Relaxed structures from a DFT study of an O vacancy in amorphous In-Ga-Zn oxide (In:Ga:Zn = 1:2:1)

They can include metastable forms and reference structures, such as a clean host or a free molecule. Learned potentials proposed many of the starting structures, and made any amorphous part.

A periodic cell (Ga36In18O98Zn18, charge +2), relaxed in r2SCAN:
170
Lattice="12.8828 0 0 0 12.8828 0 0 0 12.8828" pbc="T T T"
O 3.662 5.569 0.259
O 3.282 2.61 0.563
O 12.815 10.068 0.575
O 12.807 5.036 0.738
Ga 4.575 7.161 0.68
O 9.557 7.155 0.898
Ga 1.463 9.022 0.904
In 1.727 6.189 0.969
O 6.361 6.697 0.992
Zn 4.744 1.302 1.053
O 8.448 2.183 1.198
In 11.201 8.675 1.157
O 9.872 10.412 1.225
Ga 9.25 3.864 1.334
O 6.693 11.866 1.324
Zn 12.192 0.92 1.422
Ga 6.215 4.88 1.447
In 7.801 10.137 1.419
Ga 4.982 11.103 1.509
Ga 2.174 11.964 1.598
O 3.194 7.598 1.815
O 2.552 10.191 1.792
O 0.429 7.813 1.92
O 3.895 12.548 1.919
O 7.901 4.826 2.204
Zn 3.264 3.593 2.391
O 5.441 9.534 2.371
O 10.672 3.974 2.46
Ga 12.608 4.365 2.482
Zn 8.6 6.837 2.511
O 0.807 12.849 2.466
O 1.781 4.841 2.64
O 10.756 0.837 2.68
Ga 7.612 1.45 2.702
O 5.797 1.602 2.669
O 4.913 4.702 2.756
O 8.118 8.832 3.005
Zn 3.608 8.961 3.087
O 12.814 2.597 3.158
O 11.089 8.261 3.338
O 2.899 2.099 3.55
Ga 1.244 1.431 3.715
Ga 0.066 8.337 3.654
O 8.174 12.839 3.726
Ga 9.995 12.533 3.833
O 12.432 5.516 3.932
In 10.757 2.535 4.004
Ga 6.459 8.936 3.959
O 10.912 11.023 4.019
Zn 12.791 11.71 4.022
Zn 4.496 1.16 4.139
O 8.415 2.551 4.14
Zn 8.13 4.449 4.241
O 0.642 9.998 4.197
Ga 5.096 5.686 4.294
O 9.038 6.207 4.258
O 5.254 7.559 4.286
Zn 10.916 6.436 4.474
In 1.581 5.589 4.602
In 9.687 9.381 4.603
O 6.018 10.577 4.813
O 3.37 9.458 4.943
O 1.019 7.53 5.018
O 0.757 0.298 5.133
O 6.607 5.236 5.202
O 3.55 12.525 5.192
O 10.279 0.832 5.421
O 3.582 5.741 5.401
O 7.691 8.761 5.533
Ga 4.348 10.942 5.515
In 8.144 0.972 5.671
O 4.895 2.178 5.802
O 11.194 3.496 5.812
O 1.498 3.866 5.767
O 10.32 7.805 5.997
O 9.003 11.147 6.015
In 1.366 9.386 6.053
In 8.17 6.788 6.167
In 4.062 7.738 6.164
Ga 7.21 10.725 6.213
Ga 2.145 0.03 6.384
O 6.584 12.626 6.537
O 8.652 4.78 6.649
Ga 12.845 3.621 6.703
In 3.347 3.418 6.769
Zn 6.773 4.008 6.752
Ga 11.273 1.112 7.03
Ga 5.667 1.305 7.194
O 7.384 2.166 7.284
O 12.554 9.458 7.27
O 4.539 10.613 7.319
O 12.879 1.893 7.403
O 5.636 7.228 7.415
O 1.701 11.322 7.444
O 2.721 1.39 7.466
Ga 10.137 4.051 7.451
Ga 11.039 8.478 7.528
O 2.68 8.592 7.462
O 11.271 12.26 7.635
O 5.107 4.053 7.706
Ga 9.639 11.372 7.751
O 10.082 2.22 7.926
O 11.91 4.792 7.856
O 7.148 10.189 7.981
O 8.146 7.325 8.298
Ga 6.659 8.456 8.352
O 2.048 3.955 8.475
O 10.162 9.793 8.548
Ga 3.065 10.191 8.475
In 12.71 11.097 8.593
Zn 5.318 5.649 8.679
In 5.714 11.573 8.841
O 8.618 12.483 8.843
O 5.462 0.836 8.969
In 1.409 1.959 9.049
O 11.107 7.358 8.998
In 8.513 1.671 9.122
O 9.448 4.555 9.225
Ga 12.088 5.857 9.329
Ga 8.429 6.035 9.592
O 3.776 11.419 9.698
Ga 2.277 5.219 9.761
O 3.803 6.22 9.752
O 0.893 6.531 9.762
O 5.574 8.815 9.808
O 2.614 9.034 10.036
O 6.755 5.373 10.078
O 12.817 12.585 10.183
O 12.709 2.578 10.271
O 12.789 9.674 10.325
Ga 4.5 1.515 10.414
Ga 4.023 7.904 10.378
In 10.586 8.762 10.504
Zn 8.538 11.429 10.471
O 2.678 1.29 10.584
O 4.675 3.354 10.646
Ga 1.057 8.208 10.637
O 6.642 11.192 10.688
O 7.554 2.405 10.798
Zn 10.193 3.693 10.775
O 10.172 1.777 10.977
O 11.585 5.152 10.981
Ga 6.448 3.844 11.051
O 9.052 6.994 11.078
Ga 11.921 1.114 11.169
O 10.134 10.629 11.191
O 2.105 4.347 11.393
Zn 3.538 11.874 11.518
Ga 5.869 9.629 11.575
In 0.12 11.279 11.823
In 0.156 3.866 11.927
O 4.995 0.66 12.012
O 4.74 8.118 12.041
O 11.503 7.751 12.12
Ga 3.827 3.971 12.246
O 8.536 12.561 12.225
Zn 8.669 1.604 12.266
Ga 10.424 6.21 12.265
Zn 6.521 12.384 12.301
Zn 2.002 1.425 12.412
O 1.646 7.839 12.355
O 9.601 4.515 12.543
O 7.414 9.207 12.495
Zn 7.811 7.344 12.641
O 4.746 10.772 12.574
O 1.912 12.256 12.624
O 11.547 12.676 12.657
O 0.109 1.898 12.783
O 5.874 3.919 12.825
Ga 10.042 11.625 12.759

A periodic cell (Ga36In18O98Zn18, charge +2), relaxed in HSE06:
170
Lattice="12.8828 0 0 0 12.8828 0 0 0 12.8828" pbc="T T T"
O 3.641 5.552 0.246
O 3.284 2.602 0.557
Ga 4.563 7.135 0.649
O 12.79 10.055 0.561
O 12.854 5.01 0.746
O 9.553 7.158 0.895
Ga 1.436 9.02 0.893
In 1.735 6.194 0.989
O 6.346 6.683 0.959
Zn 4.733 1.295 1.057
In 11.182 8.676 1.15
O 8.461 2.185 1.198
O 9.86 10.402 1.203
Ga 9.262 3.866 1.337
O 6.719 11.856 1.321
Zn 12.192 0.898 1.421
Ga 6.221 4.879 1.433
In 7.803 10.123 1.423
Ga 5.011 11.113 1.516
Ga 2.175 11.945 1.595
O 3.211 7.584 1.805
O 2.52 10.173 1.791
O 0.429 7.813 1.924
O 3.893 12.528 1.904
O 7.909 4.834 2.187
Zn 3.266 3.6 2.393
O 5.453 9.567 2.405
O 10.689 3.955 2.452
Ga 12.628 4.356 2.487
Zn 8.618 6.849 2.519
O 0.818 12.84 2.463
O 10.784 0.838 2.719
Ga 7.619 1.459 2.699
O 5.805 1.586 2.669
O 4.93 4.706 2.749
O 1.795 4.855 2.658
O 8.12 8.844 3.012
Zn 3.625 8.961 3.065
O 12.834 2.597 3.17
O 11.089 8.274 3.328
O 2.903 2.09 3.538
Ga 0.062 8.357 3.644
Ga 1.254 1.416 3.706
O 8.185 12.867 3.736
O 12.436 5.489 3.941
Ga 9.993 12.547 3.859
In 10.781 2.543 4.004
Ga 6.475 8.943 3.985
O 10.896 11.029 4.024
Zn 12.784 11.712 4.034
O 8.423 2.57 4.13
Zn 4.498 1.172 4.156
Zn 8.123 4.468 4.223
O 0.63 10.001 4.223
Ga 5.1 5.703 4.28
O 9.063 6.206 4.258
O 5.275 7.569 4.283
Zn 10.941 6.451 4.474
In 1.578 5.599 4.607
In 9.688 9.383 4.611
O 3.368 9.449 4.934
O 6.019 10.563 4.855
O 0.978 7.526 5.015
O 0.774 0.298 5.13
O 6.607 5.24 5.19
O 3.553 12.517 5.206
O 10.268 0.844 5.441
O 3.574 5.791 5.357
O 7.715 8.744 5.531
Ga 4.336 10.926 5.518
In 8.154 1.037 5.659
O 4.882 2.162 5.835
O 11.195 3.483 5.818
O 1.512 3.905 5.803
O 10.342 7.823 5.998
O 9.022 11.114 6.025
In 4.059 7.741 6.143
In 1.351 9.36 6.055
In 8.207 6.792 6.159
Ga 7.22 10.777 6.226
Ga 2.148 0.022 6.389
O 6.639 12.66 6.498
Ga 12.844 3.633 6.703
Zn 6.756 4.021 6.745
O 8.65 4.795 6.659
In 3.336 3.391 6.8
Ga 11.27 1.134 7.042
Ga 5.691 1.282 7.196
O 7.381 2.18 7.295
O 12.564 9.47 7.289
O 4.509 10.654 7.33
O 12.871 1.915 7.413
O 5.595 7.254 7.425
O 2.684 8.605 7.436
O 2.69 1.39 7.473
Ga 10.134 4.063 7.456
Ga 11.05 8.492 7.532
O 1.692 11.33 7.463
O 11.293 12.277 7.633
O 5.082 4.085 7.679
Ga 9.669 11.384 7.742
O 11.905 4.806 7.849
O 10.073 2.235 7.933
O 7.109 10.202 7.974
O 8.123 7.32 8.283
Ga 6.649 8.461 8.334
O 2.051 3.951 8.49
O 10.17 9.804 8.546
Ga 3.04 10.194 8.467
In 12.716 11.109 8.599
Zn 5.298 5.663 8.674
O 8.65 12.49 8.835
In 5.672 11.54 8.876
O 5.442 0.798 8.958
O 11.12 7.374 9.001
In 8.518 1.662 9.117
In 1.404 1.978 9.054
O 9.469 4.587 9.226
Ga 12.078 5.858 9.331
Ga 8.415 6.039 9.582
O 3.755 11.384 9.726
Ga 2.269 5.22 9.768
O 3.792 6.215 9.765
O 0.885 6.526 9.767
O 5.588 8.8 9.815
O 2.607 9.007 10.007
O 6.754 5.351 10.055
O 12.789 12.569 10.201
O 12.717 2.572 10.284
O 12.799 9.679 10.332
Ga 4.49 1.491 10.409
Ga 4.025 7.904 10.36
Zn 8.53 11.427 10.45
In 10.611 8.77 10.499
O 2.67 1.284 10.573
O 4.679 3.322 10.648
Ga 1.059 8.204 10.635
O 6.639 11.171 10.688
O 7.569 2.41 10.778
Zn 10.192 3.703 10.774
O 10.183 1.788 10.983
Ga 6.443 3.832 11.037
O 11.596 5.152 10.988
O 9.042 6.986 11.069
Ga 11.92 1.115 11.178
O 10.109 10.608 11.189
O 2.103 4.319 11.38
Zn 3.544 11.857 11.546
Ga 5.866 9.61 11.583
In 0.108 11.279 11.831
In 0.161 3.863 11.929
O 4.99 0.638 12.004
O 4.715 8.119 12.03
O 11.479 7.755 12.122
Ga 3.822 3.956 12.237
Ga 10.407 6.216 12.249
O 8.535 12.563 12.204
Zn 8.675 1.603 12.26
Zn 6.523 12.361 12.296
Zn 1.995 1.417 12.401
O 1.629 7.837 12.356
O 7.396 9.198 12.517
O 9.615 4.519 12.55
Zn 7.811 7.34 12.636
O 4.765 10.76 12.59
O 1.902 12.239 12.626
Ga 10.027 11.615 12.742
O 11.533 12.664 12.661
O 0.101 1.89 12.778
O 5.875 3.926 12.809

A periodic cell (Ga36In18O98Zn18, charge +2), relaxed in r2SCAN:
170
Lattice="12.8828 0 0 0 12.8828 0 0 0 12.8828" pbc="T T T"
O 12.812 10.191 0.277
O 3.662 5.48 0.426
O 3.314 2.588 0.539
Ga 1.367 9.151 0.737
O 12.745 5.158 0.816
O 9.518 7.148 0.839
Zn 4.848 1.327 0.876
Ga 4.627 7.094 0.855
In 11.227 8.69 1.022
In 1.717 6.289 1.088
O 6.44 6.599 1.086
O 8.737 2.063 1.217
Ga 9.37 3.808 1.343
O 9.989 10.454 1.294
O 6.718 11.828 1.27
Zn 12.337 0.892 1.378
In 7.936 10.198 1.354
Ga 5.034 11.061 1.409
Ga 2.321 12.009 1.383
Ga 6.259 4.759 1.51
O 2.507 10.216 1.689
O 4.024 12.574 1.76
O 0.505 7.977 1.906
O 3.285 7.477 2.032
O 7.961 4.684 2.207
O 1.099 0.161 2.257
Zn 3.335 3.8 2.305
Zn 8.361 6.736 2.308
O 5.927 1.747 2.447
O 5.292 9.529 2.377
Ga 12.531 4.428 2.543
O 10.657 3.892 2.64
Ga 7.718 1.48 2.658
O 1.722 4.88 2.699
O 7.934 8.728 2.813
O 12.799 2.552 2.855
O 5.013 4.723 2.88
O 11.222 0.105 3.056
O 11.194 8.49 3.113
Zn 3.463 9.073 3.054
Ga 1.441 1.678 3.436
O 3.091 2.366 3.589
Ga 0.07 8.576 3.609
O 8.154 12.877 3.673
Ga 6.376 8.949 3.847
Zn 0.011 12.088 3.773
Zn 4.681 1.231 3.885
In 10.866 2.228 3.981
O 12.378 5.553 4.041
O 8.565 2.546 4.073
O 9.01 6.443 4.11
Ga 9.843 12.233 4.1
Zn 8.374 4.458 4.241
O 0.423 10.308 4.168
In 9.563 8.667 4.303
Ga 5.179 5.687 4.433
O 5.31 7.534 4.397
In 1.544 5.785 4.584
O 3.59 12.651 4.731
O 6.203 10.6 4.77
O 0.782 0.711 4.862
O 1.215 7.82 4.873
O 3.5 9.675 4.921
O 9.43 10.645 4.89
Zn 10.822 5.947 5.01
O 6.72 5.078 5.322
Ga 4.541 11.197 5.332
O 10.21 0.713 5.426
O 3.572 5.784 5.465
O 7.697 8.592 5.47
In 8.007 1.077 5.648
O 5.843 1.633 5.622
O 1.412 4.036 5.732
O 11.448 2.969 5.88
Ga 2.189 0.266 5.95
O 10.442 7.696 6.005
In 1.458 9.749 5.951
Ga 7.635 10.444 5.98
O 9.441 4.928 6.115
In 4.046 7.875 6.144
In 8.13 6.63 6.163
Zn 6.483 3.467 6.48
O 8.151 12.086 6.681
In 3.145 3.729 6.771
O 1.602 11.685 6.84
Ga 11.354 1.215 6.922
O 3.136 1.56 6.943
Ga 0.086 3.532 6.863
O 4.977 11.963 6.959
Ga 4.883 0.927 7.069
O 7.942 2.485 7.229
O 12.645 9.578 7.223
O 0.267 1.731 7.43
O 5.485 7.127 7.432
Ga 11.075 8.66 7.422
O 2.896 9.085 7.408
Ga 10.146 3.902 7.454
O 4.98 3.916 7.554
O 11.254 12.344 7.563
O 6.907 9.981 7.705
O 11.904 4.76 7.787
Ga 9.574 11.636 7.858
O 10.39 2.198 8.171
O 8.059 7.138 8.206
Ga 6.6 8.309 8.325
In 0.053 11.387 8.305
O 9.993 9.892 8.365
O 1.868 3.845 8.487
Zn 5.324 5.483 8.595
O 5.54 0.927 8.834
In 6.095 11.634 8.764
O 11.085 7.424 8.857
Ga 2.94 10.095 8.962
In 8.571 1.77 9.125
O 9.371 4.482 9.123
Ga 12.045 5.909 9.218
O 8.592 12.561 9.153
In 1.185 1.816 9.27
Ga 8.388 5.96 9.584
O 1.637 11.206 9.616
O 0.886 6.45 9.703
O 4.294 11.081 9.677
Ga 2.215 5.118 9.769
O 3.828 5.981 9.761
O 5.75 8.479 9.937
O 6.717 5.274 10.023
O 12.72 0.061 10.121
O 2.745 8.655 10.135
Ga 4.601 1.544 10.309
O 12.551 2.808 10.326
O 12.754 9.421 10.306
In 10.731 8.784 10.421
O 2.761 1.276 10.469
Ga 4.181 7.599 10.509
Zn 10.345 3.694 10.65
Zn 8.68 11.353 10.64
O 4.675 3.362 10.653
Ga 1.061 8.077 10.666
O 6.798 11.068 10.668
O 7.502 2.339 10.829
O 11.537 5.261 10.895
O 10.12 1.829 11.023
O 8.994 6.909 11.041
Ga 6.455 3.801 11.082
O 10.311 10.608 11.245
Ga 11.859 1.244 11.272
Zn 3.655 11.88 11.323
O 2.087 4.317 11.425
In 0.34 11.293 11.4
Ga 5.896 9.563 11.53
O 5.084 0.618 11.869
In 0.1 4.013 12
O 11.488 7.701 12.092
Ga 3.811 3.975 12.243
Ga 10.374 6.204 12.24
O 4.811 7.986 12.173
Zn 6.591 12.314 12.232
Zn 2.045 1.45 12.345
Zn 8.655 1.538 12.254
O 1.658 7.772 12.403
O 2.041 12.292 12.437
O 8.642 12.479 12.356
O 7.426 9.192 12.512
O 4.77 10.722 12.486
O 9.761 4.446 12.571
Zn 7.787 7.339 12.583
O 0.183 2.002 12.745
O 11.652 12.772 12.688
Ga 10.253 11.636 12.81
O 5.882 3.876 12.854

A periodic cell (Ga36In18O98Zn18, charge +2), relaxed in HSE06:
170
Lattice="12.8828 0 0 0 12.8828 0 0 0 12.8828" pbc="T T T"
O 12.801 10.197 0.243
O 3.648 5.46 0.443
O 3.315 2.575 0.535
Ga 1.336 9.152 0.726
O 12.784 5.14 0.837
Ga 4.617 7.071 0.839
O 9.504 7.151 0.84
Zn 4.833 1.314 0.881
In 11.205 8.692 1.019
In 1.718 6.296 1.114
O 6.427 6.598 1.093
O 8.734 2.073 1.223
In 7.941 10.173 1.345
O 9.978 10.445 1.256
O 6.738 11.801 1.258
Zn 12.333 0.887 1.384
Ga 9.383 3.807 1.356
Ga 5.054 11.059 1.408
Ga 2.316 11.992 1.37
Ga 6.266 4.763 1.511
O 2.477 10.205 1.683
O 4.019 12.549 1.734
O 0.488 7.982 1.901
O 3.293 7.473 2.025
O 1.103 0.152 2.246
O 7.969 4.691 2.203
Zn 3.345 3.818 2.319
Zn 8.369 6.741 2.318
O 5.935 1.731 2.44
O 5.289 9.551 2.403
O 10.67 3.875 2.65
Ga 12.546 4.421 2.558
Ga 7.724 1.495 2.67
O 1.736 4.897 2.724
O 7.934 8.739 2.826
O 12.81 2.55 2.862
O 5.036 4.725 2.893
Zn 3.461 9.078 3.036
O 11.221 0.114 3.085
O 11.181 8.5 3.102
Ga 1.45 1.667 3.417
O 3.094 2.356 3.569
Ga 0.055 8.584 3.598
O 8.157 0.016 3.689
Zn 0.017 12.092 3.776
Zn 4.698 1.248 3.896
Ga 6.38 8.957 3.854
In 10.873 2.232 3.989
O 8.563 2.555 4.082
O 12.389 5.54 4.052
O 9.018 6.45 4.118
Ga 9.836 12.251 4.118
Zn 8.366 4.466 4.244
O 0.415 10.305 4.169
In 9.568 8.681 4.309
Ga 5.187 5.701 4.44
O 5.338 7.542 4.416
In 1.548 5.797 4.596
O 3.621 12.637 4.713
O 6.213 10.59 4.79
O 0.813 0.708 4.85
O 1.189 7.821 4.861
O 3.504 9.661 4.921
O 9.44 10.651 4.88
Zn 10.831 5.961 5.008
O 6.726 5.09 5.335
Ga 4.546 11.179 5.324
O 10.205 0.738 5.434
O 3.572 5.824 5.446
O 7.724 8.597 5.486
O 5.849 1.621 5.627
In 8.011 1.082 5.66
O 1.427 4.082 5.778
Ga 2.224 0.248 5.916
O 11.47 2.975 5.87
In 1.456 9.731 5.936
O 10.46 7.712 5.999
Ga 7.644 10.444 5.993
O 9.451 4.939 6.125
In 4.043 7.873 6.139
In 8.151 6.636 6.157
Zn 6.477 3.462 6.481
O 8.177 12.082 6.671
In 3.13 3.694 6.804
O 1.617 11.673 6.795
Ga 11.352 1.25 6.922
O 3.152 1.547 6.907
Ga 0.085 3.545 6.867
O 4.961 11.947 6.954
Ga 4.889 0.909 7.064
O 12.651 9.591 7.212
O 7.903 2.45 7.252
O 5.454 7.152 7.45
Ga 11.085 8.674 7.417
O 2.879 9.071 7.395
O 0.26 1.757 7.451
O 4.964 3.935 7.527
Ga 10.161 3.943 7.475
O 11.274 12.374 7.544
O 6.899 9.986 7.713
O 11.913 4.775 7.798
Ga 9.599 11.654 7.844
O 10.378 2.232 8.153
O 8.037 7.119 8.197
In 0.066 11.418 8.233
Ga 6.599 8.309 8.318
O 10.012 9.913 8.341
O 1.874 3.83 8.513
Zn 5.305 5.491 8.582
O 5.495 0.887 8.84
In 6.019 11.594 8.769
O 11.1 7.45 8.865
Ga 2.901 10.071 8.951
In 8.585 1.776 9.129
O 9.384 4.501 9.131
O 8.663 12.591 9.143
Ga 12.045 5.925 9.231
In 1.146 1.835 9.298
Ga 8.361 5.948 9.583
O 1.594 11.194 9.563
O 0.891 6.441 9.708
O 4.246 11.051 9.685
Ga 2.215 5.11 9.782
O 3.822 5.975 9.77
O 5.756 8.477 9.936
O 6.702 5.241 9.996
O 2.746 8.64 10.132
O 12.724 0.078 10.151
Ga 4.572 1.527 10.311
O 12.786 9.4 10.336
O 12.533 2.825 10.355
In 10.778 8.812 10.417
O 2.734 1.29 10.46
Ga 4.19 7.596 10.496
O 6.785 11.064 10.644
Zn 8.669 11.374 10.608
O 4.667 3.337 10.67
Zn 10.365 3.706 10.654
Ga 1.078 8.053 10.68
O 7.513 2.346 10.821
O 11.55 5.28 10.908
O 10.123 1.842 11.022
Ga 6.442 3.786 11.076
O 8.951 6.859 11.057
O 10.294 10.61 11.221
Ga 11.85 1.247 11.298
O 2.081 4.313 11.434
In 0.354 11.29 11.368
Zn 3.678 11.857 11.353
Ga 5.906 9.547 11.527
O 5.071 0.594 11.86
In 0.103 4.017 12.019
O 11.444 7.715 12.095
Ga 10.348 6.209 12.233
O 4.82 7.959 12.161
Zn 6.594 12.296 12.223
Zn 2.037 1.441 12.34
Zn 8.667 1.544 12.256
Ga 3.803 3.964 12.252
O 8.633 12.483 12.331
O 1.652 7.763 12.418
O 2.04 12.271 12.425
O 7.426 9.185 12.509
O 4.788 10.693 12.493
O 9.806 4.442 12.597
Zn 7.769 7.329 12.587
O 0.181 2.004 12.747
O 11.614 12.793 12.707
O 5.883 3.901 12.847
Ga 10.239 11.633 12.781

A periodic cell (Ga36In18O98Zn18, charge +2), relaxed in r2SCAN:
170
Lattice="12.8828 0 0 0 12.8828 0 0 0 12.8828" pbc="T T T"
O 5.799 4.007 0
O 3.662 5.747 0.289
O 9.308 6.941 0.542
Ga 1.333 9.099 0.547
O 3.293 2.708 0.643
O 12.695 5.161 0.853
Zn 4.67 1.347 1.137
In 1.697 6.229 1.064
Ga 4.579 7.317 1.107
In 11.037 8.04 1.061
O 10.329 10.067 1.065
In 8.292 10.586 1.136
O 8.637 1.994 1.222
Ga 9.313 3.774 1.29
Zn 12.157 0.901 1.475
Ga 2.252 11.958 1.542
Ga 6.134 4.817 1.587
O 6.221 6.689 1.574
O 0.293 8.018 1.636
O 2.384 10.14 1.61
O 6.844 12.017 1.584
Ga 5.203 11.143 1.683
O 3.966 12.492 1.999
O 7.882 4.621 2.115
Zn 8.116 6.921 2.091
O 3.111 7.475 2.191
O 0.888 12.865 2.344
Zn 3.205 3.665 2.462
O 5.1 9.507 2.481
O 10.575 3.895 2.631
Ga 12.507 4.342 2.556
Ga 7.631 1.341 2.687
O 5.821 1.677 2.675
O 1.682 4.839 2.692
O 7.943 9.11 2.715
O 12.732 2.496 2.93
O 4.875 4.62 2.948
O 11.047 0.31 3.101
O 11.124 7.935 3.174
Zn 3.228 9.128 3.164
Ga 12.873 8.495 3.436
O 2.89 2.101 3.535
Ga 1.23 1.439 3.551
Ga 6.339 8.993 3.81
Zn 12.495 11.853 3.774
O 8.065 12.789 3.834
O 8.797 6.548 3.875
O 0.522 10.19 3.928
In 10.678 2.263 3.986
O 8.402 2.47 4.099
Zn 8.195 4.427 4.127
O 12.349 5.362 4.105
Zn 4.564 1.416 4.161
In 9.55 8.91 4.163
O 10.606 10.686 4.171
Ga 9.781 12.254 4.273
Ga 5.101 5.726 4.41
Zn 10.662 6.089 4.506
O 5.324 7.571 4.548
In 1.509 5.699 4.611
O 1.123 7.723 4.65
O 5.916 10.534 4.947
O 0.672 0.423 4.98
O 3.302 9.609 5.104
O 6.646 5.124 5.301
O 7.716 8.729 5.325
O 3.523 5.789 5.468
O 3.704 12.744 5.523
O 10.071 0.757 5.555
In 7.864 0.935 5.739
O 1.501 3.914 5.762
O 9.39 4.923 5.837
In 1.257 9.607 5.849
Ga 4.337 11.027 5.774
O 4.87 2.392 5.902
O 11.373 2.948 5.861
O 10.2 7.683 5.861
In 8.127 6.685 5.952
Ga 7.3 10.351 6.128
O 8.695 11.525 6.173
Ga 1.921 0.195 6.301
In 3.943 7.785 6.274
Ga 0.071 3.445 6.748
Zn 6.292 3.693 6.664
O 6.231 12.777 6.686
In 3.255 3.671 6.858
O 12.339 9.603 6.874
Ga 11.248 1.152 6.974
Ga 4.67 0.924 7.077
O 1.468 11.472 7.066
O 7.664 2.44 7.176
Ga 10.133 3.933 7.164
O 2.16 8.333 7.304
Ga 10.928 8.534 7.265
O 0.14 1.661 7.422
O 2.809 1.391 7.463
O 4.474 10.808 7.612
O 11.903 4.633 7.749
O 4.907 4.4 7.782
Ga 9.475 11.379 7.835
O 11.051 12.358 7.789
O 5.201 7.587 7.9
O 7.207 10.014 7.931
O 7.939 7.001 8.014
O 10.258 2.23 8.117
In 12.66 11.194 8.248
O 10.093 9.751 8.44
O 1.885 3.812 8.566
Ga 6.739 8.35 8.604
In 6.294 11.841 8.642
O 11.342 7.435 8.713
O 9.31 4.339 8.886
O 5.223 0.835 8.954
In 8.386 1.885 9.05
Zn 5.168 5.869 8.966
Ga 1.487 8.259 8.997
O 8.379 12.487 8.997
Ga 12.183 5.872 9.079
In 1.303 1.768 9.167
Ga 3.827 10.256 9.228
Ga 8.331 5.799 9.371
O 1.027 6.48 9.385
O 0.301 9.623 9.657
Zn 10.781 3.298 9.852
Ga 2.197 5.043 9.877
O 3.03 8.74 9.93
O 6.729 5.207 10.043
O 0.044 12.74 10.037
O 5.436 10.641 10.145
O 2.858 11.522 10.113
O 3.695 6.035 10.249
O 12.521 2.551 10.333
In 11.122 8.825 10.275
Ga 4.436 1.581 10.445
O 6.662 8.186 10.406
O 2.624 1.464 10.681
O 4.616 3.391 10.732
O 11.603 5.08 10.653
O 9.202 6.731 10.68
Zn 9.412 12.143 10.673
O 10.098 1.307 10.804
O 7.519 2.334 10.876
O 10.64 10.696 11.016
Ga 6.415 3.786 11.137
In 1.089 11.287 11.081
Ga 11.93 0.986 11.292
Ga 3.386 7.497 11.315
O 1.92 4.351 11.575
Ga 5.9 9.487 11.61
Zn 3.859 11.989 11.713
Zn 8.107 7.795 11.814
Ga 10.35 5.962 11.934
O 11.441 7.584 11.94
O 5.033 0.735 12.048
In 12.776 3.922 12.056
Zn 8.762 1.444 12.271
Ga 3.785 4.101 12.313
O 1.844 7.717 12.329
O 8.389 12.325 12.278
O 4.682 8.236 12.369
Zn 1.97 1.573 12.521
Zn 6.536 12.483 12.474
O 10.056 4.217 12.56
O 7.498 9.403 12.558
O 0.133 10.237 12.592
O 2.123 12.441 12.642
O 5.146 10.931 12.694
Ga 11.292 10.989 12.718
O 0.064 1.958 12.813
O 11.501 12.77 12.789
